Relaxed structures from a DFT study of interstitial H next to interstitial O in ZrO2 (P21/c); at a 3-fold site of O

They can include metastable forms, forms that only their symmetry keeps from distorting, and reference structures, such as a clean host or a free molecule. Many lattices were held, and may come from another functional. Learned potentials proposed many of the starting structures, and made any amorphous part.

A supercell with the defect (1 H, 49 O and 24 Zr atoms, charge +1), relaxed in r2SCAN:
74
Lattice="-6.0151 5.2249 5.2704 -6.0151 -5.2249 5.2704 3.43 0 10.5114" pbc="T T T"
O -3.524 0.839 3.5
Zr -1.787 -0.225 3.746
Zr -4.68 -2.831 4.153
Zr -4.662 2.405 4.188
O -2.947 -1.765 4.426
O -1.099 1.271 5.159
O -5.784 -1.261 5.368
O -0.66 -1.273 5.384
O -5.772 3.983 5.385
O -3.956 -3.464 6.073
O -3.944 1.842 6.166
Zr -2.122 2.764 6.323
Zr -2.209 -2.355 6.365
Zr -5.255 -4.952 6.776
Zr -5.121 0.217 6.795
Zr 0.055 0.201 6.804
O -3.363 -0.817 7.039
O -6.731 -3.865 7.795
O -1.526 1.333 7.777
O -6.704 1.36 7.792
O -6.205 -1.357 7.975
O -1.064 -1.338 8.015
O -6.198 3.902 8.012
O -4.345 -4.348 8.616
O -9.524 0.84 8.739
O 0.793 0.89 8.708
O -4.466 0.732 8.768
O -3.55 3.17 8.837
Zr -7.759 -0.232 8.973
Zr -2.649 -0.208 9.008
Zr 2.517 -0.211 8.992
Zr -5.519 -2.831 9.409
Zr -5.56 2.377 9.413
O -8.901 -1.806 9.665
O -3.77 -1.798 9.675
O -4.054 3.88 10.038
O -7.134 1.252 10.42
O -1.992 1.272 10.418
O -6.592 -1.276 10.611
O -1.482 -1.261 10.64
O -4.774 -3.518 11.315
O -4.749 1.747 11.287
O 0.326 1.766 11.344
H -8.913 0.176 11.517
Zr -3.051 -2.403 11.621
Zr -3.012 2.819 11.701
O -9.225 -0.59 12.03
Zr -5.928 0.222 12.028
Zr -0.821 0.21 12.052
O -4.221 -0.87 12.318
O 0.924 -0.85 12.329
O -4.263 4.303 12.409
O -2.4 -3.89 13.033
O -7.543 1.358 13.036
O -2.388 1.341 13.064
O -7.052 -1.325 13.221
O -1.914 -1.349 13.263
O -1.901 3.876 13.277
O -5.207 0.897 13.946
Zr -8.584 -0.124 14.209
Zr -3.482 -0.216 14.259
Zr -6.438 -2.817 14.681
Zr -6.388 2.419 14.686
O -4.703 -1.719 14.96
O -4.669 3.494 14.992
O -2.863 -3.934 15.678
O -7.959 1.267 15.668
O -2.816 1.278 15.682
O -7.549 -1.276 15.884
O -5.661 1.757 16.616
Zr -3.953 -2.367 16.865
Zr -3.924 2.831 16.889
Zr -6.838 0.223 17.315
O -5.104 -0.841 17.575

A supercell with the defect (1 H, 49 O and 24 Zr atoms, charge +1), relaxed in HSE06:
74
Lattice="-6.0151 5.2249 5.2704 -6.0151 -5.2249 5.2704 3.43 0 10.5114" pbc="T T T"
O -3.509 0.864 3.472
Zr -1.792 -0.227 3.743
Zr -4.678 -2.832 4.154
Zr -4.658 2.401 4.189
O -2.964 -1.741 4.45
O -1.09 1.276 5.15
O -5.797 -1.262 5.375
O -0.672 -1.271 5.39
O -5.786 3.982 5.395
O -3.94 -3.489 6.049
O -3.925 1.812 6.137
Zr -2.119 2.762 6.315
Zr -2.212 -2.354 6.362
Zr -5.255 -4.949 6.778
Zr -5.116 0.217 6.798
Zr 0.06 0.204 6.806
O -3.377 -0.846 7.065
O -6.719 -3.865 7.787
O -1.515 1.332 7.768
O -6.691 1.36 7.784
O -6.218 -1.353 7.983
O -1.074 -1.339 8.021
O -6.209 3.905 8.018
O -4.336 -4.331 8.604
O -4.45 0.752 8.742
O -9.51 0.867 8.712
O 0.805 0.909 8.686
O -3.56 3.19 8.863
Zr -7.765 -0.233 8.971
Zr -2.65 -0.212 9.007
Zr 2.511 -0.213 8.992
Zr -5.515 -2.83 9.411
Zr -5.556 2.373 9.412
O -8.917 -1.78 9.687
O -3.786 -1.775 9.7
O -4.055 3.881 10.039
O -7.119 1.251 10.411
O -1.977 1.273 10.411
O -6.603 -1.279 10.616
O -1.494 -1.264 10.648
O -4.765 -3.533 11.298
O -4.739 1.732 11.268
O 0.341 1.745 11.319
H -8.927 0.16 11.539
Zr -3.055 -2.398 11.622
Zr -3.018 2.822 11.703
Zr -5.927 0.223 12.03
O -9.237 -0.604 12.052
Zr -0.817 0.214 12.05
O -4.233 -0.886 12.338
O 0.909 -0.873 12.351
O -4.275 4.286 12.43
O -2.389 -3.889 13.027
O -7.537 1.351 13.029
O -2.378 1.342 13.053
O -7.063 -1.323 13.227
O -1.926 -1.346 13.27
O -1.915 3.877 13.285
O -5.194 0.919 13.922
Zr -8.586 -0.122 14.211
Zr -3.486 -0.217 14.257
Zr -6.435 -2.817 14.681
Zr -6.383 2.416 14.686
O -4.715 -1.698 14.98
O -4.683 3.515 15.013
O -2.849 -3.933 15.673
O -7.947 1.271 15.66
O -2.803 1.279 15.673
O -7.56 -1.278 15.893
O -5.645 1.734 16.59
Zr -3.957 -2.364 16.862
Zr -3.927 2.832 16.888
Zr -6.834 0.227 17.316
O -5.119 -0.863 17.596

A supercell with the defect (1 H, 49 O and 24 Zr atoms, charge +1), relaxed in PBEsol:
74
Lattice="-6.0151 5.2249 5.2704 -6.0151 -5.2249 5.2704 3.43 0 10.5114" pbc="T T T"
O -3.511 0.851 3.485
Zr -1.784 -0.231 3.745
Zr -4.682 -2.84 4.151
Zr -4.662 2.396 4.189
O -2.958 -1.753 4.438
O -1.095 1.273 5.157
O -5.787 -1.263 5.37
O -0.662 -1.27 5.383
O -5.778 3.981 5.386
O -3.938 -3.488 6.059
O -3.933 1.829 6.153
Zr -2.115 2.774 6.32
Zr -2.206 -2.348 6.363
Zr -5.262 -4.95 6.774
Zr -5.122 0.224 6.796
Zr 0.054 0.209 6.803
O -3.374 -0.833 7.051
O -6.729 -3.863 7.792
O -1.525 1.332 7.775
O -6.7 1.361 7.79
O -6.209 -1.355 7.977
O -1.066 -1.34 8.014
O -6.2 3.902 8.011
O -4.344 -4.343 8.612
O -9.514 0.854 8.723
O 0.799 0.896 8.698
O -4.455 0.742 8.755
O -3.554 3.173 8.858
Zr -7.758 -0.238 8.973
Zr -2.646 -0.216 9.006
Zr 2.516 -0.219 8.989
Zr -5.521 -2.836 9.41
Zr -5.56 2.373 9.413
O -8.91 -1.793 9.677
O -3.779 -1.79 9.685
O -4.056 3.884 10.052
O -7.128 1.252 10.417
O -1.986 1.268 10.419
O -6.593 -1.274 10.611
O -1.484 -1.263 10.64
O -4.77 -3.52 11.311
O -4.741 1.741 11.28
O 0.336 1.754 11.331
H -8.936 0.208 11.541
Zr -3.049 -2.396 11.621
Zr -3.006 2.824 11.702
O -9.23 -0.594 12.047
Zr -5.929 0.231 12.029
Zr -0.82 0.216 12.051
O -4.227 -0.876 12.326
O 0.916 -0.862 12.339
O -4.269 4.298 12.411
O -2.397 -3.89 13.032
O -7.541 1.356 13.034
O -2.382 1.339 13.064
O -7.055 -1.328 13.221
O -1.916 -1.351 13.264
O -1.905 3.875 13.28
O -5.199 0.904 13.937
Zr -8.587 -0.131 14.206
Zr -3.48 -0.224 14.258
Zr -6.442 -2.825 14.68
Zr -6.391 2.409 14.686
O -4.71 -1.713 14.967
O -4.677 3.5 14.997
O -2.858 -3.934 15.675
O -7.957 1.267 15.667
O -2.812 1.276 15.681
O -7.55 -1.278 15.887
O -5.652 1.746 16.603
Zr -3.952 -2.359 16.863
Zr -3.922 2.835 16.887
Zr -6.841 0.23 17.313
O -5.115 -0.853 17.585

A supercell with the defect (1 H, 49 O and 24 Zr atoms, charge +1), relaxed in RPBE:
74
Lattice="-6.0151 5.2249 5.2704 -6.0151 -5.2249 5.2704 3.43 0 10.5114" pbc="T T T"
O -3.544 0.808 3.527
Zr -1.787 -0.228 3.746
Zr -4.683 -2.835 4.152
Zr -4.665 2.4 4.189
O -2.928 -1.798 4.394
O -1.105 1.265 5.162
O -5.772 -1.258 5.363
O -0.652 -1.271 5.383
O -5.76 3.983 5.381
O -3.975 -3.434 6.097
O -3.956 1.864 6.184
Zr -2.12 2.762 6.317
Zr -2.209 -2.352 6.366
Zr -5.258 -4.952 6.776
Zr -5.124 0.22 6.796
Zr 0.052 0.203 6.808
O -3.347 -0.787 7.012
O -6.741 -3.863 7.802
O -1.533 1.334 7.78
O -6.715 1.364 7.8
O -6.192 -1.361 7.969
O -1.055 -1.341 8.012
O -6.192 3.899 8.009
O -4.349 -4.361 8.626
O 0.776 0.863 8.741
O -4.479 0.714 8.792
O -9.542 0.808 8.768
O -3.549 3.16 8.818
Zr -7.758 -0.236 8.973
Zr -2.648 -0.208 9.009
Zr 2.519 -0.217 8.996
Zr -5.518 -2.834 9.408
Zr -5.564 2.376 9.417
O -8.883 -1.84 9.63
O -3.754 -1.82 9.65
O -4.05 3.878 10.032
O -7.148 1.248 10.426
O -2.006 1.272 10.424
O -6.582 -1.273 10.604
O -1.472 -1.254 10.634
O -4.786 -3.498 11.339
O -4.762 1.764 11.313
O 0.304 1.799 11.376
H -8.893 0.201 11.503
Zr -3.046 -2.401 11.621
Zr -3.006 2.822 11.704
O -9.219 -0.577 11.998
Zr -5.929 0.224 12.028
Zr -0.824 0.214 12.052
O -4.205 -0.849 12.294
O 0.942 -0.815 12.298
O -4.253 4.32 12.396
O -2.413 -3.888 13.039
O -7.55 1.364 13.039
O -2.401 1.344 13.074
O -7.042 -1.33 13.213
O -1.903 -1.354 13.257
O -1.886 3.873 13.272
O -5.226 0.868 13.977
Zr -8.579 -0.128 14.204
Zr -3.48 -0.22 14.261
Zr -6.44 -2.817 14.681
Zr -6.392 2.416 14.688
O -4.685 -1.749 14.934
O -4.651 3.462 14.968
O -2.877 -3.937 15.683
O -7.97 1.263 15.674
O -2.829 1.274 15.691
O -7.536 -1.271 15.878
O -5.684 1.792 16.651
Zr -3.95 -2.366 16.867
Zr -3.924 2.833 16.893
Zr -6.84 0.225 17.315
O -5.082 -0.806 17.542
